Relaxed structures: Fm-3m Cu(111) on C2/c LaNbO4(010)

10 cells of Cu(111) on 2 of LaNbO4(010), with [01-1] along [001]; the film is strained by +4.5% and −0.2% in the plane and −1.3% along its normal. The learned potential PET-MAD placed the film on the substrate, for up to three pairs of terminations. DFT then relaxed up to 6 Å on each side of the interface, with the rest of the substrate held and the rest of the film rigid, and the same atoms of each slab alone.

The interface (Cu60La16Nb16O64), relaxed in r2SCAN+rVV10:
156
Lattice="5.1926 0 0 0.8165 11.0834 0 0 0 48" pbc="T T F"
O 2.933 1.091 7.076
O 5.265 4.471 7.077
O 3.341 6.632 7.076
O 5.673 10.012 7.077
La 1.5 2.777 7.958
La 1.908 8.318 7.958
Nb 3.892 0.007 8.186
Nb 4.3 5.549 8.186
O 5.141 1.27 8.981
O 3.06 4.278 8.98
O 5.549 6.812 8.981
O 3.469 9.82 8.98
O 2.464 1.338 9.791
O 0.544 4.208 9.791
O 2.872 6.88 9.791
O 0.952 9.75 9.791
Nb 1.298 0.003 10.55
Nb 1.706 5.544 10.55
La 4.1 2.775 10.877
La 4.508 8.316 10.877
O 0.113 0.822 11.718
O 2.887 4.721 11.72
O 0.521 6.364 11.718
O 3.295 10.263 11.72
O 2.679 1.942 12.759
O 0.325 3.599 12.759
O 3.087 7.484 12.759
O 0.734 9.141 12.759
La 3.895 0 13.625
La 4.303 5.542 13.625
Nb 1.502 2.771 13.925
Nb 1.911 8.312 13.925
O 0.368 1.461 14.743
O 2.637 4.08 14.743
O 0.776 7.003 14.743
O 3.045 9.622 14.743
O 2.964 1.461 15.483
O 5.233 4.08 15.483
O 3.372 7.003 15.483
O 5.641 9.622 15.483
Nb 4.099 2.771 16.3
Nb 4.507 8.312 16.3
La 1.298 0 16.601
La 1.706 5.542 16.601
O 5.276 1.942 17.467
O 2.922 3.599 17.467
O 5.684 7.484 17.467
O 3.33 9.141 17.467
O 2.718 0.829 18.492
O 5.48 4.713 18.492
O 3.126 6.37 18.492
O 5.888 10.255 18.492
La 1.502 2.771 19.358
La 1.911 8.312 19.358
Nb 3.895 0 19.659
Nb 4.303 5.542 19.659
O 5.029 1.31 20.476
O 3.168 4.232 20.476
O 5.437 6.851 20.476
O 3.576 9.774 20.476
O 2.433 1.31 21.217
O 0.572 4.232 21.217
O 2.841 6.851 21.217
O 0.98 9.774 21.217
Nb 1.298 0 22.034
Nb 1.706 5.542 22.034
La 4.099 2.771 22.334
La 4.507 8.312 22.334
O 0.121 0.829 23.201
O 2.883 4.713 23.201
O 0.529 6.37 23.201
O 3.292 10.255 23.201
O 2.675 1.932 24.247
O 0.354 3.604 24.211
O 3.056 7.479 24.211
O 0.735 9.15 24.248
La 3.893 -0.001 25.1
La 4.301 5.541 25.071
Nb 1.499 2.776 25.411
Nb 1.91 8.305 25.412
O 0.288 1.491 26.193
O 2.744 4.039 26.193
O 0.663 7.044 26.195
O 3.119 9.591 26.194
O 5.406 4.072 26.894
O 3.192 7.01 26.894
O 2.836 1.483 27
O 5.762 9.599 27.004
Nb 4.119 2.806 27.648
Nb 4.478 8.277 27.649
La 1.295 -0.001 28.119
La 1.702 5.541 28.083
O 5.107 1.845 28.866
O 3.288 3.92 28.865
O 5.305 7.16 28.869
O 3.489 9.235 28.868
Cu 5.129 2.173 30.914
Cu 3.644 4.423 30.881
Cu 4.914 6.657 30.879
Cu 3.432 8.902 30.919
Cu 2.482 2.156 31.049
Cu 3.859 0.008 31.062
Cu 1.066 4.432 31.073
Cu 2.301 6.628 31.074
Cu 0.88 8.911 31.062
Cu 2.087 11.079 31.142
Cu 3.822 2.95 32.944
Cu 5.157 0.748 33.048
Cu 1.181 2.923 32.999
Cu 2.414 5.13 33.006
Cu 4.947 5.187 32.953
Cu 0.985 7.364 33.003
Cu 3.629 7.393 32.951
Cu 2.22 9.552 33.038
Cu 4.78 9.586 33.013
Cu 2.588 0.73 33.063
Cu 1.293 1.437 35.04
Cu 3.891 1.455 35.039
Cu 2.509 3.639 35.005
Cu 5.096 3.662 35.007
Cu 1.107 5.851 35
Cu 3.704 5.872 35.011
Cu 2.32 8.056 35.018
Cu 4.91 8.078 35.028
Cu 0.918 10.292 35.02
Cu 3.515 10.296 35.036
Cu 2.622 2.169 37.043
Cu 5.218 2.169 37.043
Cu 1.228 4.386 37.043
Cu 3.824 4.386 37.043
Cu 2.429 6.603 37.043
Cu 5.026 6.603 37.043
Cu 1.035 8.819 37.043
Cu 3.631 8.819 37.043
Cu 2.237 11.036 37.043
Cu 4.833 11.036 37.043
Cu 0.13 0.675 39.046
Cu 2.726 0.675 39.046
Cu 1.331 2.891 39.046
Cu 3.928 2.891 39.046
Cu 2.533 5.108 39.046
Cu 5.129 5.108 39.046
Cu 1.139 7.325 39.046
Cu 3.735 7.325 39.046
Cu 2.34 9.541 39.046
Cu 4.937 9.541 39.046
Cu 1.434 1.405 41.036
Cu 4.03 1.405 41.036
Cu 2.636 3.622 41.036
Cu 5.232 3.622 41.036
Cu 1.241 5.838 41.036
Cu 3.837 5.838 41.036
Cu 2.443 8.055 41.036
Cu 5.039 8.055 41.036
Cu 1.048 10.272 41.036
Cu 3.645 10.272 41.036

The strained slab of Fm-3m Cu(111) alone (Cu60), relaxed in r2SCAN+rVV10:
60
Lattice="5.1926 0 0 0.8165 11.0834 0 0 0 23.04" pbc="T T F"
Cu 2.471 2.212 6.503
Cu 5.067 2.212 6.503
Cu 1.076 4.429 6.503
Cu 3.672 4.429 6.503
Cu 2.278 6.645 6.503
Cu 4.875 6.646 6.503
Cu 0.883 8.862 6.503
Cu 3.479 8.862 6.503
Cu 2.084 11.079 6.503
Cu 4.681 11.079 6.503
Cu 2.578 0.721 8.495
Cu 5.174 0.721 8.495
Cu 1.185 2.937 8.494
Cu 3.781 2.938 8.494
Cu 2.386 5.154 8.494
Cu 4.983 5.154 8.494
Cu 0.992 7.371 8.494
Cu 3.588 7.371 8.494
Cu 2.194 9.588 8.494
Cu 4.79 9.588 8.494
Cu 1.293 1.432 10.508
Cu 3.89 1.432 10.508
Cu 2.496 3.648 10.508
Cu 5.093 3.648 10.508
Cu 1.101 5.865 10.508
Cu 3.698 5.865 10.508
Cu 2.304 8.082 10.508
Cu 4.9 8.082 10.508
Cu 0.909 10.298 10.508
Cu 3.505 10.298 10.508
Cu 2.614 2.174 12.525
Cu 5.21 2.174 12.525
Cu 1.219 4.39 12.525
Cu 3.816 4.39 12.525
Cu 2.421 6.607 12.525
Cu 5.018 6.607 12.525
Cu 1.027 8.824 12.525
Cu 3.623 8.824 12.525
Cu 2.228 11.04 12.525
Cu 4.825 11.04 12.525
Cu 0.121 0.679 14.528
Cu 2.718 0.679 14.528
Cu 1.323 2.896 14.528
Cu 3.92 2.896 14.528
Cu 2.525 5.112 14.528
Cu 5.121 5.112 14.528
Cu 1.131 7.329 14.528
Cu 3.727 7.329 14.528
Cu 2.332 9.546 14.528
Cu 4.929 9.546 14.528
Cu 1.426 1.409 16.518
Cu 4.022 1.409 16.518
Cu 2.627 3.626 16.518
Cu 5.224 3.626 16.518
Cu 1.233 5.843 16.518
Cu 3.829 5.843 16.518
Cu 2.435 8.059 16.518
Cu 5.031 8.059 16.518
Cu 1.04 10.276 16.518
Cu 3.637 10.276 16.518
